Orthorhombic AgAuCuSbSe4 from first principles

AgAuCuSbSe4 was modelled from Ag2CuVTe4 (Cmm2; itself a constructed crystal) by replacing 50% of the Ag by Au in an ordered pattern, then replacing V by Sb, then replacing Te by Se.

Method
PBEsol: plane-wave DFT (our DFT code), gave the structure
PET-MAD-S 1.6: machine-learned potential, relaxed for itself
r2SCAN: meta-GGA DFT (our DFT code), relaxed for itself

Computing times, on virtual CPUs of a shared AMD EPYC server
Method | k-points | One run
PBEsol (our DFT code) | 6×6×6 | 1.7 min on 1 CPU
MGGAC (VASP) | 6×6×6 | not given
r2SCAN (our DFT code) | 6×6×6 | 95 s on 1 CPU
HSE06 (VASP) | 4×4×4 | not given
PET-MAD-S 1.6 | n/a | under 1 s on 1 CPU
One run is the wall time to compute the 8-atom cell from scratch, at fixed geometry with those k-points, plus any analysis of its bands, orbitals and charges, which differs between methods.

A machine-learned potential finds that this structure, once disturbed, distorts and gains at least 39 meV per atom. The density of states is a broadened average over interpolated bands, and can be 20% or more from the value at the Fermi level itself.

Structure
The crystal is orthorhombic (P222). Its primitive cell in JSON:
{"lattice_angstrom": [[4.0117, -4.0117, 0.0], [3.9275, 3.9275, 0.0], [0.0, 0.0, 5.5159]], "species": ["Sb", "Cu", "Au", "Ag", "Se", "Se", "Se", "Se"], "fractional": [[0.0, 0.0, 0.9974], [0.0, 0.0, 0.4974], [0.0, 0.5, 0.9974], [0.5, 0.0, 0.9974], [0.2828, 0.292, 0.3189], [0.7172, 0.708, 0.3189], [0.7172, 0.292, 0.6759], [0.2828, 0.708, 0.6759]]}

Properties
Property | PBEsol | PET-MAD-S 1.6 | r2SCAN
Formation energy (eV/atom) | 0.059 | 0.068 | 0.067
Volume per atom (Å³) | 21.73 | 23.48 | 23.41
Density of states at E_F (states/eV per atom) | 0.69 | n/a | 0.79
Highest phonon at Γ (cm⁻¹) | 177 | 187 | 174

It has no band gap in PBEsol. The hybrid HSE06 in our DFT code has no result, as it relaxes the crystal to another structure.

Stability
At 0 K, PBEsol finds a vibration that is very soft or unstable. In PBEsol it is unstable against its elements.